Relaxed structures from a DFT study of interstitial O in HfZrO4 (Pc); polar orthorhombic phase, Hf and Zr in alternate (001) planes, at a 3-fold site of O

They can include metastable forms, forms that only their symmetry keeps from distorting, and reference structures, such as a clean host or a free molecule. Many lattices were held, and may come from another functional. Learned potentials proposed many of the starting structures, and made any amorphous part.

A supercell with the defect (16 Hf, 65 O and 16 Zr atoms), relaxed in r2SCAN:
97
Lattice="10.5309 0 -0.0159 -0.0154 5.0511 10.1562 5.2654 -10.1022 -0.008" pbc="T T T"
Hf 8.013 -6.264 0.006
Hf 13.345 -6.221 -0.017
Hf 5.444 -3.878 -0.003
Hf 2.807 -1.172 -0.005
O 5.857 -7.55 1.207
O 11.941 -5.234 1.245
O 4.027 -4.821 1.244
O 6.703 -0.181 1.249
O 1.425 -0.052 1.223
O 9.345 0.24 1.201
O 6.716 -5.143 1.264
O 9.326 -4.867 1.252
O 4.078 0.185 1.266
O 11.199 -7.941 1.812
O 8.527 -7.219 1.836
O 5.946 -2.875 1.823
O 11.214 -2.849 1.782
O 3.291 -2.114 1.849
O 8.589 -2.125 1.8
O 13.832 -7.173 1.853
Zr 10.372 -6.222 2.522
Zr 7.77 -3.844 2.535
Zr 12.979 -3.84 2.504
Zr 5.139 -1.188 2.536
Zr 10.388 -1.128 2.496
Zr 7.742 1.199 2.517
O 5.947 -8.017 2.576
Zr 5.055 -6.128 2.621
Zr 2.592 1.132 2.609
O 6.519 -5.244 3.82
O 11.749 -5.236 3.795
O 9.133 -4.862 3.809
O 3.846 -4.832 3.806
O 1.278 -0.24 3.814
O 6.521 -0.187 3.807
O 3.915 0.174 3.837
O 9.154 0.219 3.786
O 9.814 -2.177 4.318
O 12.455 -7.918 4.365
O 9.822 -7.249 4.352
O 7.18 -2.855 4.365
O 12.442 -2.886 4.368
O 4.55 -2.188 4.368
O 15.094 -7.156 4.515
O 2.017 2.08 4.583
Hf 8.092 -1.161 5.048
Hf 8.088 -6.241 5.088
Hf 13.311 -6.212 5.075
Hf 5.443 -3.872 5.076
Hf 10.692 -3.87 5.055
Hf 2.803 -1.188 5.076
Hf 5.46 1.169 5.083
Hf 10.724 1.169 5.063
O 6.668 -5.264 6.31
O 11.929 -5.236 6.329
O 9.321 -4.881 6.32
O 14.556 -4.846 6.305
O 6.687 -0.201 6.331
O 11.925 -0.222 6.328
O 4.042 0.19 6.337
O 9.31 0.195 6.322
O 8.593 -2.178 6.839
O 5.933 -2.911 6.872
O 11.189 -2.896 6.893
O 3.293 -2.165 6.865
O 5.928 2.148 6.902
O 11.178 2.103 6.938
O 8.526 2.896 6.918
O 3.304 2.907 6.953
Zr 15.604 -6.275 7.535
Zr 10.367 -6.239 7.623
Zr 7.747 -3.883 7.561
Zr 12.98 -3.853 7.589
Zr 5.087 -1.193 7.598
Zr 10.349 -1.182 7.613
Zr 2.464 1.171 7.608
Zr 7.726 1.166 7.618
O 6.499 -5.321 8.827
O 14.362 -4.908 8.822
O 11.746 -5.237 8.883
O 9.113 -4.856 8.886
O 6.457 -0.206 8.901
O 11.746 -0.202 8.885
O 3.849 0.18 8.89
O 9.083 0.163 8.893
O 7.154 -2.875 9.3
O 4.455 -2.252 9.318
O 12.417 -2.861 9.444
O 7.155 2.19 9.436
O 9.796 2.857 9.43
O 9.771 -2.19 9.459
O 1.92 2.163 9.48
O 4.538 2.88 9.479
Hf 5.392 -3.968 9.951
Hf 10.69 -3.876 10.135
Hf 10.687 1.166 10.13
Hf 8.053 3.869 10.131

A supercell with the defect (16 Hf, 65 O and 16 Zr atoms), relaxed in HSE06:
97
Lattice="10.5309 0 -0.0159 -0.0154 5.0511 10.1562 5.2654 -10.1022 -0.008" pbc="T T T"
Hf 10.703 -8.921 -0.009
Hf 8.012 -6.269 0.012
Hf 13.341 -6.224 -0.007
Hf 5.445 -3.874 0.009
Hf 10.701 -3.879 -0.014
Hf 2.807 -1.177 0.006
O 5.859 -7.532 1.202
O 1.439 -0.042 1.229
O 9.358 0.224 1.209
O 11.953 -5.22 1.253
O 6.733 -5.128 1.264
O 9.34 -4.878 1.26
O 4.038 -4.831 1.254
O 6.716 -0.166 1.258
O 4.091 0.174 1.279
O 11.209 -7.923 1.8
O 8.538 -7.238 1.819
O 13.838 -7.189 1.838
O 5.961 -2.856 1.808
O 11.229 -2.833 1.771
O 3.305 -2.132 1.836
O 8.603 -2.144 1.787
O 5.965 -7.994 2.539
Zr 10.366 -6.223 2.533
Zr 7.768 -3.843 2.544
Zr 12.978 -3.838 2.517
Zr 5.138 -1.193 2.549
Zr 10.385 -1.133 2.508
Zr 7.736 1.204 2.53
Zr 5.045 -6.136 2.632
Zr 2.593 1.13 2.619
O 6.498 -5.23 3.82
O 11.732 -5.225 3.801
O 9.117 -4.874 3.814
O 3.828 -4.849 3.811
O 1.266 -0.228 3.817
O 6.508 -0.175 3.812
O 3.903 0.162 3.844
O 9.143 0.208 3.788
O 9.812 -7.261 4.336
O 7.171 -2.842 4.348
O 4.54 -2.203 4.35
O 9.806 -2.188 4.304
O 12.444 -7.907 4.351
O 12.432 -2.874 4.353
O 15.08 -7.174 4.487
O 2.008 2.091 4.562
Hf 8.087 -6.247 5.098
Hf 13.312 -6.219 5.089
Hf 5.443 -3.867 5.086
Hf 10.692 -3.866 5.066
Hf 2.802 -1.193 5.086
Hf 8.091 -1.164 5.057
Hf 5.458 1.174 5.093
Hf 10.726 1.173 5.072
O 6.684 -5.25 6.317
O 11.944 -5.222 6.339
O 9.333 -4.892 6.331
O 14.574 -4.863 6.314
O 6.699 -0.188 6.338
O 11.94 -0.209 6.337
O 4.054 0.178 6.347
O 9.324 0.183 6.329
O 3.307 -2.184 6.849
O 8.606 -2.193 6.826
O 5.948 -2.892 6.857
O 11.204 -2.878 6.881
O 11.194 2.123 6.92
O 5.941 2.167 6.889
O 3.318 2.889 6.939
O 8.543 2.878 6.906
Zr 15.605 -6.278 7.549
Zr 10.364 -6.242 7.635
Zr 7.747 -3.879 7.571
Zr 12.978 -3.848 7.602
Zr 5.084 -1.197 7.608
Zr 10.346 -1.184 7.622
Zr 2.461 1.173 7.62
Zr 7.721 1.168 7.628
O 6.483 -5.304 8.831
O 14.351 -4.915 8.83
O 11.732 -5.224 8.889
O 9.098 -4.869 8.892
O 6.441 -0.195 8.902
O 11.728 -0.188 8.888
O 3.832 0.166 8.895
O 9.068 0.152 8.895
O 7.144 -2.864 9.286
O 4.443 -2.265 9.302
O 12.405 -2.848 9.428
O 9.762 -2.202 9.44
O 7.146 2.202 9.42
O 9.787 2.846 9.416
O 1.91 2.176 9.462
O 4.528 2.869 9.464
Hf 5.386 -3.963 9.961
Hf 8.051 3.865 10.142

A supercell with the defect (16 Hf, 65 O and 16 Zr atoms), relaxed in PBEsol:
97
Lattice="10.5309 0 -0.0159 -0.0154 5.0511 10.1562 5.2654 -10.1022 -0.008" pbc="T T T"
Hf 8.011 -6.269 0.005
Hf 13.344 -6.221 -0.016
Hf 5.444 -3.878 -0.004
Hf 2.807 -1.174 -0.004
O 5.849 -7.538 1.199
O 1.425 -0.044 1.231
O 9.345 0.24 1.21
O 11.937 -5.234 1.253
O 6.713 -5.143 1.272
O 9.323 -4.867 1.259
O 4.02 -4.814 1.25
O 6.703 -0.179 1.257
O 4.082 0.182 1.274
O 11.205 -7.936 1.807
O 8.538 -7.227 1.826
O 5.951 -2.871 1.818
O 11.218 -2.842 1.776
O 3.294 -2.117 1.849
O 8.593 -2.13 1.798
O 13.833 -7.174 1.854
Zr 10.368 -6.222 2.52
Zr 7.767 -3.845 2.535
Zr 12.973 -3.841 2.503
Zr 5.137 -1.188 2.537
Zr 10.383 -1.126 2.497
Zr 7.738 1.199 2.518
O 5.984 -7.979 2.571
Zr 5.047 -6.12 2.621
Zr 2.598 1.129 2.611
O 6.516 -5.241 3.825
O 11.745 -5.236 3.798
O 9.13 -4.863 3.812
O 3.84 -4.828 3.811
O 1.274 -0.239 3.817
O 6.519 -0.186 3.811
O 3.915 0.171 3.845
O 9.152 0.22 3.789
O 9.82 -7.251 4.342
O 9.814 -2.176 4.311
O 12.453 -7.92 4.359
O 7.18 -2.856 4.36
O 12.44 -2.886 4.362
O 4.55 -2.188 4.362
O 15.092 -7.157 4.502
O 2.017 2.076 4.573
Hf 8.093 -1.161 5.047
Hf 8.088 -6.241 5.086
Hf 13.312 -6.212 5.073
Hf 5.443 -3.872 5.077
Hf 10.692 -3.87 5.054
Hf 2.804 -1.19 5.077
Hf 5.461 1.169 5.084
Hf 10.725 1.169 5.061
O 6.667 -5.264 6.318
O 11.929 -5.237 6.337
O 9.32 -4.884 6.327
O 14.556 -4.849 6.313
O 6.687 -0.202 6.339
O 11.925 -0.222 6.336
O 4.043 0.188 6.346
O 9.311 0.193 6.329
O 8.597 -2.184 6.834
O 5.937 -2.908 6.872
O 11.194 -2.893 6.889
O 3.299 -2.171 6.864
O 11.184 2.108 6.931
O 5.933 2.152 6.899
O 3.309 2.9 6.946
O 8.532 2.888 6.91
Zr 15.6 -6.275 7.535
Zr 10.364 -6.239 7.621
Zr 7.744 -3.888 7.559
Zr 12.977 -3.857 7.589
Zr 5.085 -1.193 7.599
Zr 10.344 -1.182 7.611
Zr 2.461 1.168 7.608
Zr 7.725 1.164 7.617
O 6.499 -5.326 8.83
O 14.359 -4.909 8.826
O 11.743 -5.238 8.887
O 9.11 -4.858 8.89
O 6.455 -0.207 8.904
O 11.743 -0.204 8.888
O 3.846 0.177 8.893
O 9.079 0.162 8.897
O 7.156 -2.881 9.295
O 4.458 -2.249 9.32
O 12.419 -2.864 9.437
O 9.77 -2.19 9.448
O 7.155 2.188 9.43
O 9.794 2.857 9.422
O 1.92 2.159 9.473
O 4.535 2.88 9.471
Hf 5.393 -3.97 9.951
Hf 10.69 -3.876 10.134
Hf 10.686 1.165 10.129
Hf 8.052 3.868 10.132

A supercell with the defect (16 Hf, 65 O and 16 Zr atoms), relaxed in RPBE:
97
Lattice="10.5309 0 -0.0159 -0.0154 5.0511 10.1562 5.2654 -10.1022 -0.008" pbc="T T T"
Hf 8.016 -6.263 -0.001
O 5.847 -7.554 1.211
O 11.925 -5.248 1.241
O 9.311 -4.854 1.247
O 4.012 -4.809 1.241
O 6.687 -0.193 1.244
O 1.409 -0.065 1.22
O 9.329 0.256 1.196
O 6.7 -5.154 1.265
O 4.062 0.197 1.258
O 11.189 -7.953 1.831
O 5.934 -2.888 1.845
O 11.202 -2.86 1.799
O 8.578 -2.111 1.82
O 8.519 -7.208 1.859
O 13.821 -7.158 1.879
O 3.279 -2.102 1.87
Zr 10.368 -6.219 2.509
Zr 7.769 -3.844 2.524
Zr 12.975 -3.844 2.491
Zr 5.135 -1.182 2.522
Zr 10.386 -1.122 2.482
Zr 7.74 1.196 2.504
O 5.931 -8.026 2.592
Zr 5.057 -6.12 2.615
Zr 2.586 1.129 2.596
O 6.534 -5.259 3.812
O 11.76 -5.25 3.783
O 3.857 -4.812 3.797
O 9.144 -4.847 3.797
O 1.284 -0.254 3.803
O 6.53 -0.201 3.796
O 3.924 0.191 3.823
O 9.162 0.233 3.777
O 9.833 -2.157 4.33
O 9.843 -7.225 4.369
O 7.2 -2.878 4.382
O 12.46 -2.907 4.381
O 4.571 -2.164 4.384
O 7.211 2.161 4.388
O 15.118 -7.131 4.541
O 2.036 2.057 4.597
Hf 10.691 -3.871 5.044
Hf 8.092 -1.16 5.037
Hf 8.087 -6.24 5.076
Hf 13.31 -6.21 5.064
Hf 5.443 -3.873 5.068
Hf 2.804 -1.188 5.064
Hf 5.462 1.17 5.073
Hf 10.72 1.167 5.058
O 6.651 -5.278 6.308
O 11.912 -5.251 6.324
O 9.305 -4.871 6.314
O 14.538 -4.831 6.301
O 6.671 -0.216 6.328
O 11.908 -0.237 6.323
O 4.027 0.203 6.33
O 9.294 0.207 6.319
O 5.921 -2.924 6.894
O 11.175 -2.91 6.912
O 3.28 -2.153 6.882
O 8.582 -2.167 6.857
O 5.914 2.133 6.924
O 8.513 2.905 6.936
O 11.166 2.086 6.963
O 3.29 2.917 6.973
Zr 15.601 -6.274 7.521
Zr 7.744 -3.887 7.55
Zr 10.361 -6.236 7.611
Zr 12.975 -3.859 7.575
Zr 5.083 -1.188 7.583
Zr 10.345 -1.179 7.602
Zr 2.462 1.164 7.596
Zr 7.722 1.16 7.607
O 6.511 -5.341 8.816
O 14.366 -4.9 8.807
O 11.754 -5.253 8.871
O 9.122 -4.843 8.874
O 6.468 -0.224 8.892
O 11.76 -0.222 8.874
O 3.862 0.194 8.88
O 9.095 0.178 8.884
O 7.178 -2.899 9.315
O 4.472 -2.235 9.324
O 9.817 2.88 9.447
O 12.44 -2.886 9.46
O 9.791 -2.167 9.474
O 1.942 2.137 9.496
O 7.176 2.166 9.452
O 4.558 2.901 9.494
Hf 5.395 -3.972 9.936
Hf 10.69 -3.878 10.124
Hf 13.333 -1.171 10.131
Hf 5.429 1.171 10.143
Hf 10.688 1.163 10.118
Hf 2.792 3.878 10.142
Hf 8.053 3.87 10.12
